Relaxed point defects in AcSeF (P4/nmm)

Each is one defect in a periodic cell, named by the atoms that it adds and removes. Nearby atoms may have rearranged, and its site needn't be the most stable one. Unless it was free, the lattice is the bulk crystal's, which may come from another functional.

One F vacancy (Ac16F15Se16, charge -1), loosely relaxed in r2SCAN:
47
Lattice="0 8.6664 -7.2465 8.6664 0 -7.2465 -8.6664 0 -7.2465" pbc="T T T"
Se -1.085 7.573 -19.258
Se 1.077 5.428 -16.975
Ac -1.087 3.254 -16.089
Ac -1.082 7.58 -16.09
Ac 3.252 7.577 -16.103
Ac -5.422 7.578 -16.032
F 1.043 3.289 -14.494
F -1.084 5.418 -14.495
F 3.254 5.446 -14.485
F -3.213 7.542 -14.495
F 1.089 7.589 -14.494
F 5.411 7.588 -14.495
Ac 1.078 1.08 -12.956
Ac -3.245 5.415 -12.9
Ac 1.077 5.42 -12.899
Ac 5.424 5.424 -12.89
Se 3.243 3.247 -12.063
Se -5.413 7.586 -12.065
Se -5.416 3.23 -11.99
Se -1.094 3.257 -12.014
Se -1.075 7.578 -12.015
Se 3.247 7.605 -11.988
Se 1.104 1.082 -9.751
Se 5.395 1.086 -9.754
Se -3.256 1.08 -9.68
Se -3.241 5.418 -9.731
Se 1.071 5.415 -9.731
Se 5.423 5.407 -9.727
Ac -1.078 3.259 -8.852
Ac 3.247 3.259 -8.857
Ac -1.09 7.576 -8.852
Ac -5.412 3.252 -8.784
F -1.055 1.088 -7.257
F 7.554 1.077 -7.259
F 3.25 1.084 -7.248
F 1.086 3.247 -7.247
F 5.409 3.243 -7.248
F -3.209 3.296 -7.248
F -1.084 5.416 -7.248
F 3.243 5.389 -7.238
F 1.039 7.542 -7.249
Ac -3.247 1.09 -5.711
Ac 1.073 1.085 -5.641
Ac 5.424 1.081 -5.64
Ac 1.072 5.411 -5.644
Se -1.083 3.26 -4.764
Se 1.087 1.089 -2.434

One Se vacancy (Ac16F16Se15, charge +2), loosely relaxed in r2SCAN:
47
Lattice="0 8.6664 -7.2465 8.6664 0 -7.2465 -8.6664 0 -7.2465" pbc="T T T"
Se -0.991 7.675 -19.133
Se 1.084 5.42 -16.942
Ac -1.074 3.234 -16.149
Ac -5.431 7.589 -16.148
Ac -1.165 7.502 -15.995
Ac 3.339 7.498 -15.95
F 1.078 7.811 -14.755
F -3.184 3.267 -14.458
F 1.078 3.26 -14.504
F -1.102 5.347 -14.459
F 3.274 5.344 -14.457
F -5.399 5.482 -14.457
F -3.318 7.562 -14.46
F 5.487 7.552 -14.457
Ac 1.079 1.083 -13.125
Ac -3.251 5.414 -12.889
Ac 1.068 5.341 -12.847
Ac 5.416 5.416 -12.842
Se -5.433 3.24 -12.103
Se -1.073 7.584 -12.104
Se 3.238 7.589 -12.118
Se -0.994 3.152 -11.86
Se 3.156 3.156 -11.891
Se -5.512 7.676 -11.857
Se -3.253 5.411 -9.761
Se -3.252 1.079 -9.705
Se 5.413 1.081 -9.705
Se 1.081 5.409 -9.691
Se 5.414 5.412 -9.72
Ac -5.422 3.242 -8.892
Ac -1.081 7.584 -8.891
Ac -1.173 3.332 -8.704
Ac 3.33 3.324 -8.747
F -0.886 1.072 -7.493
F 3.055 1.084 -7.485
F 1.087 2.997 -7.523
F -5.407 1.076 -7.256
F 7.57 1.086 -7.258
F 1.087 7.571 -7.254
F -3.323 3.274 -7.209
F -1.113 5.485 -7.209
Ac 1.081 1.08 -5.679
Ac -3.314 1.069 -5.61
Ac 5.482 1.092 -5.612
Ac 1.094 5.49 -5.602
Se -1.067 3.242 -4.873
Se 1.085 1.081 -2.467

One Ac vacancy (Ac15F16Se16, charge -3), relaxed in r2SCAN:
47
Lattice="0 8.6664 -7.2465 8.6664 0 -7.2465 -8.6664 0 -7.2465" pbc="T T T"
Se -1.127 7.533 -19.297
Se 1.076 5.452 -17.012
Ac -1.086 7.585 -16.11
Ac 3.248 7.587 -16.131
Ac -1.064 3.224 -16.003
Ac -5.44 7.606 -16.002
F 1.077 3.48 -14.634
F -1.095 5.442 -14.514
F 3.245 5.449 -14.51
F 1.077 7.5 -14.453
F -3.227 7.572 -14.51
F 5.383 7.585 -14.506
Ac 1.083 5.326 -12.884
Ac -3.252 5.414 -12.871
Ac 5.414 5.414 -12.876
Se 3.29 3.296 -12.05
Se -5.425 3.246 -11.977
Se -1.14 3.311 -12.02
Se -5.363 7.521 -12.021
Se -1.077 7.585 -11.976
Se 3.234 7.591 -11.98
Se -3.217 1.074 -9.763
Se 5.38 1.086 -9.763
Se 1.087 5.381 -9.767
Se -3.252 5.417 -9.67
Se 5.415 5.418 -9.716
Se 1.081 1.079 -9.532
Ac -1.085 3.244 -8.886
Ac 3.248 3.244 -8.864
Ac -5.444 3.219 -8.74
Ac -1.059 7.611 -8.74
F -5.19 1.077 -7.381
F 7.352 1.087 -7.381
F 1.086 7.35 -7.385
F -3.219 3.246 -7.262
F 5.389 3.258 -7.266
F -1.083 5.383 -7.265
F 3.258 5.389 -7.268
F -1.167 1.079 -7.205
F 3.33 1.086 -7.205
F 1.085 3.33 -7.209
Ac 1.081 1.084 -5.741
Ac -3.339 1.087 -5.634
Ac 5.502 1.082 -5.634
Ac 1.08 5.502 -5.638
Se -1.071 3.242 -4.734
Se 1.081 1.079 -2.51

One Ac vacancy (Ac15F16Se16, charge -2, atomic moments summing to 0.6 μB), relaxed in r2SCAN:
47
Lattice="0 8.6664 -7.2465 8.6664 0 -7.2465 -8.6664 0 -7.2465" pbc="T T T"
Se -1.145 7.529 -19.246
Se 1.072 5.451 -17.014
Ac -1.072 7.589 -16.074
Ac 3.25 7.576 -16.13
Ac -1.046 3.213 -15.986
Ac -5.458 7.618 -15.985
F 1.091 3.482 -14.615
F -1.106 5.44 -14.514
F 3.243 5.441 -14.5
F 1.082 7.522 -14.458
F -3.227 7.56 -14.517
F 5.39 7.585 -14.504
Ac -3.252 5.416 -12.859
Ac 1.073 5.351 -12.893
Ac 5.411 5.414 -12.91
Se -5.419 3.241 -11.983
Se -1.13 3.278 -12.023
Se 3.303 3.294 -12.001
Se -5.381 7.545 -12.025
Se -1.085 7.588 -11.983
Se 3.248 7.587 -11.973
Se -3.214 1.074 -9.769
Se 5.38 1.094 -9.77
Se 1.092 5.381 -9.767
Se 5.424 5.423 -9.783
Se -3.25 5.414 -9.671
Se 1.083 1.084 -9.617
Ac -1.085 3.256 -8.883
Ac -5.448 3.222 -8.754
Ac 3.237 3.243 -8.835
Ac -1.055 7.608 -8.756
F -5.189 1.091 -7.37
F 7.351 1.072 -7.37
F 1.07 7.351 -7.366
F -3.226 3.244 -7.256
F 5.39 3.273 -7.274
F -1.082 5.39 -7.253
F 3.272 5.39 -7.272
F -1.145 1.082 -7.214
F 3.31 1.084 -7.215
F 1.082 3.31 -7.211
Ac -3.317 1.072 -5.65
Ac 1.082 1.082 -5.715
Ac 5.477 1.092 -5.652
Ac 1.092 5.478 -5.648
Se -1.088 3.242 -4.725
Se 1.081 1.083 -2.512

One interstitial F atom (Ac16F17Se16, charge +1), loosely relaxed in r2SCAN:
49
Lattice="0 8.6664 -7.2465 8.6664 0 -7.2465 -8.6664 0 -7.2465" pbc="T T T"
Se -1.086 7.58 -19.292
Se 1.244 5.6 -17.162
Ac -1.115 3.224 -16.096
Ac -1.095 7.642 -16.106
Ac -5.393 7.667 -16.132
Ac 3.309 7.673 -15.772
F 1.08 3.455 -14.693
F -0.954 5.441 -14.661
F -3.235 3.288 -14.536
F 3.248 5.423 -14.503
F -5.401 5.575 -14.465
F -7.478 7.625 -14.485
F -3.24 7.6 -14.548
F 1.057 7.589 -14.496
F 5.5 7.637 -14.485
Ac 1.18 1.005 -12.894
Ac -3.302 5.449 -12.932
Ac 1.066 5.422 -12.908
Ac 5.421 5.436 -12.89
F -5.098 8.414 -12.849
Se -5.438 3.278 -12.08
Se -1.053 3.285 -12.107
Se 3.238 3.281 -12.055
Se -1.123 7.592 -12.084
Se 3.259 7.614 -12.092
Se -6.092 6.964 -11.364
Se -3.234 1.119 -9.77
Se 5.357 1.066 -9.808
Se -3.244 5.478 -9.775
Se 1.109 1.116 -9.743
Se 5.416 5.444 -9.745
Se 1.101 5.462 -9.695
Ac -1.1 3.271 -8.958
Ac -5.392 3.3 -8.91
Ac 3.262 3.268 -8.906
Ac -1.094 7.635 -8.927
F -5.508 1.282 -7.448
F -1.074 1.142 -7.297
F 7.608 1.107 -7.3
F 1.049 3.194 -7.338
F -3.216 3.304 -7.29
F -1.179 5.427 -7.341
F 3.286 1.186 -7.236
Ac 0.948 5.317 -5.974
Ac -3.192 1.189 -5.759
Ac 1.066 1.109 -5.664
Ac 5.469 1.135 -5.653
Se -1.073 3.303 -4.756
Se 1.066 1.117 -2.552

One interstitial F atom (Ac16F17Se16, charge -1), loosely relaxed in r2SCAN:
49
Lattice="0 8.6664 -7.2465 8.6664 0 -7.2465 -8.6664 0 -7.2465" pbc="T T T"
Se -1.084 7.592 -19.259
Se 1.044 5.42 -16.948
Ac -5.434 7.51 -16.203
Ac -1.138 3.244 -16.135
Ac -1.087 7.608 -16.095
Ac 3.244 7.608 -15.987
F -1.098 1.084 -14.475
F -3.193 3.259 -14.488
F 3.253 5.405 -14.502
F -5.421 5.5 -14.495
F -1.13 5.493 -14.469
F -3.121 7.525 -14.462
F 1.03 7.579 -14.473
F 5.435 7.588 -14.472
F 0.549 3.379 -14.352
Ac 1.186 1.158 -13.006
Ac 1.038 5.371 -12.899
Ac 5.388 5.387 -12.893
Ac -3.219 5.465 -12.912
Se -5.427 3.266 -12.188
Se 3.231 7.587 -12.092
Se -1.075 7.618 -11.961
Se -1.142 3.253 -11.88
Se 3.257 3.306 -11.77
Se -5.426 7.502 -11.81
Se -3.296 1.085 -9.678
Se 1.08 1.09 -9.705
Se 5.399 1.081 -9.71
Se 1.042 5.406 -9.714
Se 5.435 5.424 -9.722
Se -3.176 5.486 -9.734
Ac -5.324 3.4 -9.127
Ac -1.08 3.249 -8.771
Ac -1.08 7.613 -8.79
Ac 3.236 3.244 -8.721
F -1.109 1.065 -7.222
F 3.247 1.075 -7.227
F -3.214 3.294 -7.233
F 1.046 3.262 -7.231
F -1.092 5.435 -7.223
F 1.029 7.552 -7.229
F -5.889 2.477 -7.135
F -5.311 0.249 -7.039
Ac -3.341 1.062 -5.686
Ac 1.035 1.067 -5.639
Ac 5.472 1.09 -5.624
Ac 1.068 5.483 -5.632
Se -1.088 3.246 -4.795
Se 1.12 1.128 -2.445

One interstitial Se atom (Ac16F16Se17, charge -2), relaxed in r2SCAN:
49
Lattice="0 8.6664 -7.2465 8.6664 0 -7.2465 -8.6664 0 -7.2465" pbc="T T T"
Se -1.087 7.572 -19.269
Se 1.07 5.41 -17.031
Ac 3.225 7.575 -16.226
Ac -1.001 3.269 -16.062
Ac -5.411 7.571 -16.055
Ac -1.169 7.562 -16.066
F 3.242 5.512 -14.654
F 1.086 3.25 -14.528
F -1.086 5.418 -14.521
F -3.256 7.581 -14.526
F 1.073 7.571 -14.527
F 5.422 7.579 -14.523
F -0.974 1.077 -14.401
Ac 5.436 5.5 -12.988
Ac -3.244 5.33 -12.948
Ac 1.072 5.503 -12.949
Ac 1.079 1.059 -12.83
Se 3.248 3.68 -12.242
Se -5.424 7.152 -12.234
Se -1.071 3.257 -12.05
Se -5.419 3.189 -12.047
Se -1.099 7.577 -12.046
Se 3.247 7.644 -12.048
Se 3.256 1.087 -10.906
Se -3.311 1.081 -9.769
Se -3.244 5.427 -9.762
Se 1.074 5.403 -9.763
Se 5.428 5.421 -9.783
Se 0.657 1.077 -9.567
Se 5.84 1.084 -9.548
Ac 3.273 3.257 -8.975
Ac -1.171 3.257 -8.861
Ac -0.998 7.571 -8.857
Ac -5.423 3.26 -8.806
F 3.245 1.083 -7.374
F 3.254 5.326 -7.406
F 1.073 3.248 -7.28
F -3.242 3.25 -7.281
F 5.421 3.264 -7.278
F -1.085 5.413 -7.283
F 1.075 7.578 -7.281
F -5.416 1.081 -7.19
F -1.184 1.089 -7.159
Ac 1.072 1.089 -5.76
Ac 5.426 1.076 -5.765
Ac 1.059 5.33 -5.742
Ac -3.246 1.107 -5.589
Se -1.082 3.257 -4.773
Se 1.14 1.085 -2.521

One interstitial Se atom (Ac16F16Se17, charge -1, atomic moments summing to 0.6 μB), loosely relaxed in r2SCAN:
49
Lattice="0 8.6664 -7.2465 8.6664 0 -7.2465 -8.6664 0 -7.2465" pbc="T T T"
Se -1.096 7.565 -19.287
Se 1.077 5.416 -17.012
Ac 3.238 7.607 -16.172
Ac -1.036 3.268 -16.087
Ac -5.412 7.569 -16.083
Ac -1.136 7.558 -16.093
F 3.241 5.489 -14.6
F 1.076 3.256 -14.528
F -1.089 5.417 -14.523
F -3.248 7.573 -14.527
F 1.098 7.582 -14.525
F 5.393 7.576 -14.517
F -1.041 1.084 -14.428
Ac 1.065 5.489 -12.951
Ac 5.43 5.482 -12.972
Ac 1.012 1.074 -12.933
Ac -3.242 5.35 -12.944
Se 3.235 3.633 -12.135
Se -5.413 7.211 -12.123
Se -5.411 3.192 -12.038
Se -1.094 3.27 -12.046
Se -1.08 7.566 -12.04
Se 3.241 7.638 -12.041
Se 3.259 1.109 -11.141
Se 5.42 5.411 -9.768
Se -3.298 1.084 -9.746
Se -3.242 5.421 -9.745
Se 1.074 5.407 -9.748
Se 0.711 1.079 -9.611
Se 5.786 1.074 -9.586
Ac 3.259 3.23 -8.919
Ac -1.139 3.261 -8.862
Ac -1.025 7.564 -8.855
Ac -5.424 3.262 -8.832
F 3.244 1.084 -7.364
F 1.103 3.249 -7.272
F -3.246 3.254 -7.272
F 5.395 3.255 -7.273
F -1.082 5.411 -7.267
F 3.254 5.35 -7.347
F 1.082 7.573 -7.271
F -5.417 1.081 -7.221
F -1.114 1.081 -7.187
Ac -3.178 1.084 -5.701
Ac 1.077 1.09 -5.719
Ac 5.422 1.071 -5.727
Ac 1.068 5.35 -5.721
Se -1.076 3.259 -4.788
Se 1.128 1.079 -2.5

One interstitial Ac atom (Ac17F16Se16, charge +3), loosely relaxed in r2SCAN:
49
Lattice="0 8.6664 -7.2465 8.6664 0 -7.2465 -8.6664 0 -7.2465" pbc="T T T"
Se -1.108 7.566 -19.143
Se 0.983 5.484 -16.888
Ac -1.002 3.242 -16.051
Ac -5.403 7.655 -16.125
Ac -1.112 7.63 -16.033
Ac 3.217 7.516 -15.939
F -5.415 5.672 -14.583
F -2.954 3.244 -14.535
F -7.648 7.7 -14.473
F -3.196 7.694 -14.456
F -0.99 1.014 -14.447
F -0.976 5.499 -14.433
F 0.984 7.515 -14.403
F 5.477 7.513 -14.408
F 0.951 3.208 -14.208
F 3.191 5.439 -14.24
Ac -3.146 5.47 -13.209
Ac 0.968 0.965 -12.664
Ac 1.013 5.444 -12.666
Ac 5.488 5.465 -12.699
Se 3.246 7.599 -11.96
Se -1.168 3.244 -11.917
Se 3.255 3.188 -11.918
Se -5.404 7.249 -11.838
Se -1.08 7.54 -11.839
Ac -5.524 3.803 -10.564
Se -3.526 1.37 -9.747
Se 1.07 1.041 -9.614
Se 1.037 5.438 -9.56
Se 5.434 5.423 -9.593
Se 5.402 1.055 -9.543
Se -3.29 5.337 -9.495
Ac 3.217 3.249 -8.908
Ac -1.162 3.195 -8.808
Ac -1.105 7.604 -8.774
Ac -5.361 3.039 -7.584
F 3.199 0.81 -7.259
F 0.828 3.208 -7.309
F -1.175 0.998 -7.173
F -1.191 5.492 -7.187
F -5.398 0.763 -6.858
F -3.055 3.134 -6.909
Ac 0.979 5.487 -5.972
Se 3.276 3.182 -5.915
Ac 1.009 0.995 -5.762
Ac 5.482 1.012 -5.776
Ac -3.151 0.944 -5.326
Se -0.955 3.244 -4.668
Se 1.349 1.358 -2.43

One interstitial Ac atom (Ac17F16Se16, charge +4, atomic moments summing to 0.6 μB), loosely relaxed in r2SCAN:
49
Lattice="0 8.6664 -7.2465 8.6664 0 -7.2465 -8.6664 0 -7.2465" pbc="T T T"
Se -1.123 7.567 -19.152
Se 0.968 5.48 -16.884
Ac -0.992 3.236 -16.079
Ac -5.406 7.641 -16.114
Ac -1.091 7.622 -16.031
Ac 3.208 7.51 -15.942
F -5.436 5.676 -14.587
F -0.962 1.019 -14.455
F -2.878 3.243 -14.504
F -7.63 7.694 -14.487
F -3.21 7.727 -14.501
F -0.952 5.453 -14.394
F 0.991 7.507 -14.384
F 5.456 7.468 -14.416
F 3.175 5.448 -14.234
F 0.892 3.225 -14.128
Ac -3.154 5.486 -13.267
Ac 0.978 0.927 -12.658
Ac 5.483 5.448 -12.683
Ac 1.018 5.469 -12.646
Se 3.237 3.182 -11.924
Se 3.245 7.586 -11.927
Se -1.274 3.161 -11.786
Se -5.402 7.24 -11.844
Se -1.086 7.54 -11.843
Ac -5.494 3.898 -10.586
Se -3.467 1.453 -9.94
Se 1.057 1.045 -9.611
Se 1.033 5.434 -9.566
Se 5.437 5.418 -9.569
Se 5.392 1.056 -9.516
Se -3.251 5.354 -9.506
Ac 3.2 3.243 -8.914
Ac -1.111 7.598 -8.776
Ac -1.144 3.221 -8.681
Ac -5.422 3.068 -7.608
F 0.882 3.227 -7.297
F 3.175 0.78 -7.241
F -1.184 1.005 -7.18
F -1.186 5.476 -7.18
F -5.356 0.783 -6.898
F -3.107 3.112 -6.935
Ac 5.462 0.98 -5.873
Se 3.311 3.17 -5.919
Ac 0.978 5.493 -5.95
Ac 1.014 0.994 -5.746
Ac -3.163 0.944 -5.308
Se -0.968 3.232 -4.699
Se 1.413 1.398 -2.442

F in place of one Se atom (Ac16F17Se15, charge +1), loosely relaxed in r2SCAN:
48
Lattice="0 8.6664 -7.2465 8.6664 0 -7.2465 -8.6664 0 -7.2465" pbc="T T T"
Se -1.006 7.649 -19.17
Se 1.078 5.406 -16.926
Ac -1.112 3.223 -16.102
Ac -5.418 7.553 -16.136
Ac -1.145 7.511 -16.039
Ac 3.315 7.51 -16.013
F 1.079 7.767 -14.699
F 1.082 3.231 -14.518
F -5.436 5.425 -14.481
F -1.117 5.377 -14.493
F 3.294 5.374 -14.494
F -3.297 7.547 -14.482
F 5.47 7.539 -14.483
Ac 1.085 1.067 -13.07
Ac -3.279 5.386 -12.915
Ac 1.082 5.373 -12.93
Ac 5.442 5.39 -12.885
Se -1.072 7.568 -12.087
Se 3.244 7.563 -12.095
Se -5.403 3.229 -12.008
Se -1.034 3.184 -11.994
Se 3.205 3.185 -12.006
Se -5.496 7.648 -11.911
Se -3.223 5.391 -9.755
Se 1.079 5.42 -9.776
Se -3.218 1.056 -9.726
Se 5.39 1.054 -9.721
Se 5.409 5.395 -9.73
F 1.076 1.805 -9.416
Ac -5.379 3.225 -8.854
Ac 3.153 3.198 -8.864
Ac -1.078 7.547 -8.885
Ac -0.996 3.208 -8.835
F -0.95 1.058 -7.366
F 3.124 1.068 -7.362
F -5.4 1.041 -7.272
F 7.569 1.043 -7.271
F 1.086 7.549 -7.261
F -3.24 3.231 -7.234
F 5.407 3.227 -7.237
F 1.088 3.283 -7.203
F -1.067 5.425 -7.229
Ac -3.274 1.061 -5.655
Ac 5.433 1.074 -5.663
Ac 1.091 1.089 -5.64
Ac 1.092 5.421 -5.626
Se -1.092 3.225 -4.768
Se 1.079 1.064 -2.465

F in place of one Ac atom (Ac15F17Se16, charge -2), loosely relaxed in r2SCAN:
48
Lattice="0 8.6664 -7.2465 8.6664 0 -7.2465 -8.6664 0 -7.2465" pbc="T T T"
Se -1.155 7.496 -19.23
Se 1.042 5.433 -17.036
Ac 3.198 7.535 -16.169
Ac -1.162 3.143 -16.077
Ac -1.073 7.569 -16.087
Ac -5.509 7.55 -16.011
F 0.803 3.557 -14.743
F -1.416 5.381 -14.741
F -3.275 7.359 -14.667
F 3.227 5.452 -14.494
F 5.404 7.624 -14.537
F 1.022 7.402 -14.435
F 2.748 3.075 -13.408
Ac 5.514 5.506 -13.153
Ac 1.204 5.172 -12.848
Ac -3.263 5.371 -12.827
Se -5.462 3.192 -12.055
Se -1.13 3.291 -12.013
Se -5.354 7.519 -12.037
Se -1.122 7.504 -12.018
Se 3.237 7.545 -11.965
Se 3.829 3.813 -11.401
Se 5.136 5.122 -9.885
Se 5.309 1.026 -9.767
Se -3.247 1.036 -9.746
Se 1.062 5.305 -9.727
Se -3.297 5.352 -9.596
Se 1.068 1.057 -9.537
Ac -1.12 3.19 -8.906
Ac -1.066 7.595 -8.81
Ac -5.553 3.146 -8.646
Ac 3.126 3.114 -8.447
F -5.169 0.93 -7.388
F 7.33 1.035 -7.396
F 1.039 7.346 -7.379
F -1.035 5.393 -7.292
F 3.289 0.928 -7.155
F -1.223 0.992 -7.188
F -3.302 3.196 -7.204
F 5.39 3.208 -7.226
F 0.953 3.264 -7.154
F 3.251 5.386 -7.226
Ac 1.027 0.976 -5.677
Ac 5.516 1.046 -5.589
Ac -3.372 1.095 -5.63
Ac 1.063 5.499 -5.607
Se -1.106 3.211 -4.767
Se 1.047 1.032 -2.522

F in place of one Ac atom (Ac15F17Se16, charge -4), relaxed in r2SCAN:
48
Lattice="0 8.6664 -7.2465 8.6664 0 -7.2465 -8.6664 0 -7.2465" pbc="T T T"
Se -1.134 7.503 -19.274
Se 1.077 5.444 -17.138
Ac -1.093 7.501 -16.089
Ac 3.253 7.505 -16.135
Ac -5.425 7.577 -15.952
Ac -0.871 3.14 -15.753
F 1.08 2.094 -14.67
F 1.079 4.372 -14.607
F -1.255 5.474 -14.492
F 3.389 5.511 -14.475
F -3.221 7.535 -14.487
F 5.387 7.551 -14.487
F 1.084 7.452 -14.402
Ac 5.439 5.378 -12.853
Ac -3.271 5.36 -12.838
Ac 1.103 5.483 -12.602
Se 3.267 3.273 -12.07
Se -1.104 3.282 -12.024
Se -5.351 7.493 -12.013
Se -5.427 3.199 -11.934
Se -1.131 7.567 -11.945
Se 3.305 7.581 -11.917
Se -3.221 1.041 -9.734
Se 5.395 1.053 -9.717
Se -3.245 5.352 -9.651
Se 5.403 5.359 -9.709
Se 1.092 5.316 -9.574
Se 1.082 1.038 -9.483
Ac -1.131 3.176 -8.871
Ac 3.299 3.185 -8.848
Ac -1.064 7.575 -8.731
Ac -5.628 3.136 -8.483
F 1.08 7.378 -7.351
F -5.104 0.976 -7.323
F 7.29 0.972 -7.337
F -1.182 1.037 -7.18
F 3.349 1.039 -7.184
F -3.225 3.187 -7.22
F 5.407 3.198 -7.224
F 1.089 3.268 -7.177
F -1.108 5.331 -7.229
F 3.291 5.332 -7.232
Ac 1.092 1.074 -5.782
Ac 1.077 5.455 -5.677
Ac 5.487 1.041 -5.591
Ac -3.31 1.057 -5.566
Se -1.061 3.194 -4.678
Se 1.089 0.923 -2.703

F in place of one Ac atom (Ac15F17Se16, charge -3, atomic moments summing to 0.7 μB), relaxed in r2SCAN:
48
Lattice="0 8.6664 -7.2465 8.6664 0 -7.2465 -8.6664 0 -7.2465" pbc="T T T"
Se -1.141 7.509 -19.252
Se 1.051 5.431 -17.047
Ac -1.107 7.527 -16.072
Ac 3.21 7.533 -16.131
Ac -5.484 7.542 -16.038
F 0.677 3.549 -14.791
F -1.27 5.423 -14.569
F -5.413 5.41 -14.469
F 3.255 5.486 -14.501
F -3.253 7.49 -14.53
F 5.399 7.569 -14.502
F 1.029 7.388 -14.433
F 2.675 3.103 -13.695
Ac 5.462 5.452 -12.998
Ac 1.188 5.097 -12.894
Ac -3.229 5.399 -12.83
Se -5.454 3.193 -12.094
Se -1.15 3.261 -11.97
Se -5.376 7.505 -12.004
Se -1.109 7.523 -11.973
Se 3.219 7.533 -11.978
Se 3.693 3.569 -11.444
Se -3.246 1.035 -9.764
Se 5.328 0.996 -9.751
Se 5.317 5.352 -9.761
Se 1.058 5.31 -9.733
Se -3.293 5.35 -9.637
Se 1.062 1.054 -9.467
Ac -1.124 3.201 -8.861
Ac 7.457 3.17 -8.889
Ac -5.538 3.148 -8.756
Ac -1.074 7.582 -8.768
Ac 3.166 3.165 -8.494
F -5.168 0.904 -7.419
F 7.323 1.05 -7.392
F 1.058 7.337 -7.377
F -1.088 5.383 -7.264
F 3.316 0.949 -7.161
F -1.232 0.993 -7.188
F -3.292 3.2 -7.217
F 5.41 3.223 -7.234
F 0.973 3.293 -7.162
Ac 1.02 0.957 -5.706
Ac 5.52 1.033 -5.605
Ac -3.4 1.067 -5.641
Ac 1.058 5.501 -5.619
Se -1.102 3.197 -4.794
Se 1.039 1.027 -2.536

Se in place of one F atom (Ac16F15Se17, charge -1), loosely relaxed in r2SCAN:
48
Lattice="0 8.6664 -7.2465 8.6664 0 -7.2465 -8.6664 0 -7.2465" pbc="T T T"
Se -1.122 7.54 -19.238
Se 1.054 5.452 -16.996
Ac -1.029 3.248 -16.065
Ac -1.131 7.584 -16.066
Ac 3.248 7.551 -16.015
F -1.018 1.079 -14.459
F -3.208 3.292 -14.499
F 0.994 3.351 -14.501
F -1.082 5.415 -14.501
F 3.254 5.353 -14.537
F -5.42 5.48 -14.537
F -3.148 7.484 -14.498
F 1.041 7.54 -14.498
F 5.463 7.538 -14.501
Ac 1.082 5.368 -12.929
Ac 5.416 5.372 -12.928
Ac -3.247 5.467 -12.931
Ac 0.996 1.079 -12.693
Se -5.413 3.258 -12.159
Se 3.253 7.573 -12.164
Se -1.118 3.283 -12.003
Se -1.051 7.547 -12.001
Se 3.259 3.304 -11.849
Se -5.416 7.527 -11.848
Se -3.195 1.089 -9.899
Se 1.043 5.376 -9.757
Se 5.45 5.375 -9.752
Se -3.211 5.453 -9.758
Se 1.08 1.083 -9.585
Se 5.42 1.086 -9.586
Ac 3.246 7.497 -9.057
Ac -5.417 3.333 -9.049
Ac -1.129 3.247 -8.823
Ac 3.247 3.282 -8.768
Ac -1.032 7.584 -8.823
F -3.148 3.357 -7.254
F -1.083 5.416 -7.253
Se -5.415 1.08 -7.245
F -1.147 1.088 -7.211
F 3.25 1.084 -7.249
F 1.038 3.295 -7.248
F 0.979 7.479 -7.25
Ac 1.05 1.082 -5.732
Ac 5.451 1.083 -5.732
Ac 1.084 5.464 -5.681
Ac -3.163 1.078 -5.45
Se -1.053 3.293 -4.745
Se 1.028 1.082 -2.651

Se in place of one Ac atom (Ac15F16Se17, charge +1), loosely relaxed in r2SCAN:
48
Lattice="0 8.6664 -7.2465 8.6664 0 -7.2465 -8.6664 0 -7.2465" pbc="T T T"
Se -0.877 7.854 -19.244
Se 1.051 5.475 -16.999
Ac -1.039 3.213 -16.065
Ac 3.329 7.495 -16.106
Ac -5.464 7.642 -16.065
Ac -1.116 7.558 -15.967
F 1.045 3.476 -14.589
F 1.103 7.673 -14.561
F -5.382 5.429 -14.526
F 3.295 5.397 -14.489
F -3.279 7.556 -14.496
F -3.209 3.309 -14.441
F -1.135 5.35 -14.41
F 5.449 7.519 -14.442
Ac 1.105 5.417 -12.939
Ac -3.331 5.484 -12.941
Ac 5.358 5.377 -12.839
Se 0.728 1.211 -12.067
Se 3.117 3.173 -12.033
Se -5.403 3.259 -12.015
Se -5.436 7.577 -11.97
Se -1.094 7.559 -12.036
Se 3.253 7.575 -12.033
Se -0.862 2.992 -11.886
Se -3.162 1.095 -9.786
Se 1.103 1.073 -9.765
Se -3.175 5.344 -9.754
Se 1.042 5.344 -9.769
Se 5.458 5.448 -9.779
Se 5.373 1.09 -9.725
Ac -5.459 3.186 -8.768
Ac 3.29 3.301 -8.834
Ac -1.033 7.616 -8.777
Ac -1.127 3.286 -8.625
F -5.189 1.062 -7.373
F 1.095 7.357 -7.364
F -1.002 1.063 -7.272
F 3.145 1.084 -7.336
F 7.36 1.115 -7.321
F 1.12 3.17 -7.294
F -3.306 3.275 -7.183
F -1.131 5.495 -7.136
Ac 5.359 1.084 -5.736
Ac 1.137 5.471 -5.663
Ac -3.351 1.051 -5.622
Ac 1.083 1.087 -5.587
Se -1.096 3.264 -4.82
Se 1.068 1.084 -2.485

Se in place of one Ac atom (Ac15F16Se17, charge +3), loosely relaxed in r2SCAN:
48
Lattice="0 8.6664 -7.2465 8.6664 0 -7.2465 -8.6664 0 -7.2465" pbc="T T T"
Se -0.901 7.783 -19.157
Se 1.488 5.841 -17.403
Ac -5.46 7.658 -16.091
Ac -1.116 3.141 -16.039
Ac -1.148 7.597 -15.835
Ac 3.422 7.593 -15.768
F 1.058 3.917 -15.017
F -3.221 3.285 -14.461
F -5.359 5.45 -14.515
F -1.121 5.356 -14.46
F 3.313 5.399 -14.465
F 1.093 7.569 -14.535
F 5.544 7.536 -14.365
F -3.444 7.559 -14.314
Ac -3.317 5.396 -12.944
Ac 1.114 5.398 -12.879
Ac 5.366 5.344 -12.801
Se 3.177 3.184 -12.092
Se -1.106 7.56 -12.077
Se 3.262 7.587 -12.071
Se 0.663 0.946 -12.02
Se -0.802 2.947 -12.016
Se -5.416 3.248 -11.997
Se -5.912 7.282 -11.585
Se 5.34 1.041 -9.787
Se -3.161 1.054 -9.759
Se -3.203 5.389 -9.761
Se 1.06 1.075 -9.709
Se 1.064 5.351 -9.707
Se 5.501 5.486 -9.742
Ac 3.308 3.299 -8.922
Ac -5.378 3.197 -8.752
Ac -1.161 3.282 -8.78
Ac -1.042 7.609 -8.831
F 7.316 1.076 -7.358
F 1.099 7.407 -7.352
F -5.171 1.023 -7.304
F 3.178 1.158 -7.294
F 1.086 3.101 -7.341
F -1.065 1.119 -7.226
F -3.227 3.258 -7.196
F -1.186 5.451 -7.19
Ac 1.054 5.309 -5.998
Ac 5.386 1.113 -5.668
Ac -3.269 1.139 -5.638
Ac 1.081 1.1 -5.547
Se -1.06 3.29 -4.72
Se 1.085 1.117 -2.45
